Relaxed structures: P6/mmm YCo5(0001) on P63/mmc V2AlC(0001)

1 cell of YCo5(0001) on 3 of V2AlC(0001), with [2-1-10] along [1-100]; the film is strained by +1.4% and +1.4% in the plane and −1.5% along its normal. The learned potential PET-MAD placed the film on the substrate, for up to three pairs of terminations. DFT then relaxed up to 6 Å on each side of the interface, with the rest of the substrate held and the rest of the film rigid, and the same atoms of each slab alone.

The interface (6 Al, 6 C, 15 Co, 12 V and 3 Y atoms), relaxed in r2SCAN+rVV10:
42
Lattice="0 4.9878 0 -4.3196 -2.4939 0 0 0 35.84" pbc="T T F"
Al -4.318 -0.827 6.679
Al -1.438 -0.827 6.679
Al -2.878 1.667 6.679
V -2.879 -1.661 8.884
V -4.319 0.833 8.884
V -1.439 0.833 8.884
C -2.88 0.004 10.007
C 0 0.004 10.007
C -1.44 2.497 10.007
V -1.439 -0.829 11.139
V -2.879 1.665 11.139
V 0 1.665 11.139
Al -2.88 -1.663 13.288
Al -1.44 0.831 13.288
Al 0 3.325 13.288
V -4.319 -0.826 15.428
V -2.885 1.657 15.429
V -1.432 4.151 15.427
C -2.896 0.008 16.545
C -4.319 2.474 16.545
C -1.423 2.502 16.547
V -1.439 0.829 17.627
V -2.879 3.325 17.627
V -0.004 3.327 17.767
Co -4.318 -1.658 19.652
Co -2.146 -0.43 19.65
Co -2.171 2.062 19.669
Y 0 3.315 21.448
Co -2.894 -1.643 21.571
Co -1.426 0.795 21.571
Co -2.161 -0.425 23.476
Co -0.001 0.819 23.472
Co -2.16 2.069 23.467
Co -1.442 0.82 25.398
Co -2.882 3.314 25.398
Y -0.002 3.314 25.398
Co -2.162 -0.427 27.313
Co -0.002 0.82 27.313
Co -2.162 2.067 27.313
Co -1.442 0.82 29.228
Co -2.882 3.314 29.228
Y -0.002 3.314 29.228

The strained slab of P6/mmm YCo5(0001) alone (15 Co and 3 Y atoms), relaxed in r2SCAN+rVV10:
18
Lattice="0 4.9878 0 -4.3196 -2.4939 0 0 0 23.04" pbc="T T F"
Co -0.014 0.867 6.721
Co -2.21 2.049 6.719
Co -2.278 -0.364 6.872
Co -1.383 0.9 8.624
Co -2.918 3.211 8.625
Y -0.01 3.315 8.609
Co -2.165 -0.43 10.515
Co -4.318 -1.675 10.563
Co -2.162 2.057 10.569
Co -1.446 0.817 12.477
Co -2.886 3.311 12.477
Y -0.006 3.311 12.477
Co -2.166 -0.43 14.393
Co -0.006 0.817 14.393
Co -2.166 2.064 14.393
Co -1.446 0.817 16.308
Co -2.886 3.311 16.308
Y -0.006 3.311 16.308

The interface (6 Al, 6 C, 15 Co, 12 V and 3 Y atoms), relaxed in r2SCAN+rVV10:
42
Lattice="0 4.9878 0 -4.3196 -2.4939 0 0 0 35.84" pbc="T T F"
V -2.881 1.661 6.77
V -0.001 1.661 6.77
V -1.441 4.155 6.77
C -2.879 -0.001 7.834
C -1.439 2.493 7.834
C 0 4.987 7.834
V -4.317 0.831 8.969
V -1.438 0.831 8.969
V -2.877 3.325 8.969
Al -1.44 -0.831 11.12
Al -2.88 1.663 11.12
Al 0 1.663 11.12
V -2.88 -1.659 13.273
V -1.44 0.833 13.265
V -0.002 3.327 13.273
C -2.888 -0.004 14.395
C -4.307 2.489 14.396
C -1.438 2.506 14.396
V -1.435 -0.808 15.51
V -2.856 1.651 15.505
V -0.014 1.651 15.507
Al -2.874 3.32 17.575
Al 0 3.32 17.575
Al -1.438 0.816 18.101
Co -3.663 -0.469 19.565
Co -3.546 2.029 19.565
Co -1.44 3.359 19.586
Y -1.435 0.82 21.422
Co -2.923 -1.672 21.48
Co -4.267 0.822 21.481
Co -3.594 -0.425 23.396
Co -3.597 2.07 23.401
Co -1.435 3.314 23.386
Co -4.316 0.82 25.317
Y -1.436 0.82 25.317
Co -2.876 3.314 25.317
Co -3.595 -0.427 27.232
Co -3.595 2.067 27.232
Co -1.436 3.314 27.232
Co -4.316 0.82 29.147
Y -1.436 0.82 29.147
Co -2.876 3.314 29.147

The interface (6 Al, 6 C, 15 Co, 12 V and 3 Y atoms), relaxed in r2SCAN+rVV10:
42
Lattice="0 4.9878 0 -4.3196 -2.4939 0 0 0 36" pbc="T T F"
Al -4.318 -0.827 6.58
Al -1.438 -0.827 6.58
Al -2.878 1.667 6.58
V -2.879 -1.661 8.784
V -4.319 0.833 8.784
V -1.439 0.833 8.784
C -2.88 0.004 9.908
C 0 0.004 9.908
C -1.44 2.497 9.908
V -1.439 -0.829 11.04
V -2.879 1.665 11.04
V 0 1.665 11.04
Al -2.88 -1.663 13.188
Al -1.44 0.831 13.188
Al 0 3.325 13.188
V 0 1.661 15.348
V -1.44 4.155 15.348
V -2.881 1.662 15.351
C -2.879 0.001 16.48
C -4.316 2.49 16.484
C -1.441 2.49 16.481
V -2.873 -1.64 17.597
V -1.417 0.817 17.598
V -0.017 3.306 17.597
Co -1.506 -0.8 19.672
Co 0 1.685 19.672
Y -2.9 1.691 20.188
Co -2.906 -0.803 21.691
Co -0.741 0.423 21.689
Co -0.743 2.927 21.708
Co -1.475 -0.794 23.619
Co -0.009 1.65 23.614
Y -2.902 1.677 23.699
Co -2.903 -0.818 25.557
Co -0.743 0.429 25.557
Co -0.743 2.922 25.557
Co -1.463 -0.818 27.472
Y -2.903 1.676 27.472
Co -0.023 1.675 27.472
Co -2.903 -0.818 29.387
Co -0.743 0.429 29.387
Co -0.743 2.922 29.387

The strained slab of P6/mmm YCo5(0001) alone (15 Co and 3 Y atoms), relaxed in r2SCAN+rVV10:
18
Lattice="0 4.9878 0 -4.3196 -2.4939 0 0 0 23.04" pbc="T T F"
Y -2.902 1.677 6.758
Co -0.036 1.708 6.78
Co -1.448 4.141 6.78
Co -2.902 -0.816 8.619
Co -0.742 0.43 8.605
Co -0.742 2.924 8.623
Co -1.446 -0.805 10.546
Co -0.038 1.665 10.547
Y -2.902 1.677 10.554
Co -2.902 -0.817 12.477
Co -0.742 0.43 12.477
Co -0.742 2.924 12.477
Co -1.462 -0.817 14.393
Y -2.902 1.677 14.393
Co -0.022 1.677 14.393
Co -2.902 -0.817 16.308
Co -0.742 0.43 16.308
Co -0.742 2.924 16.308
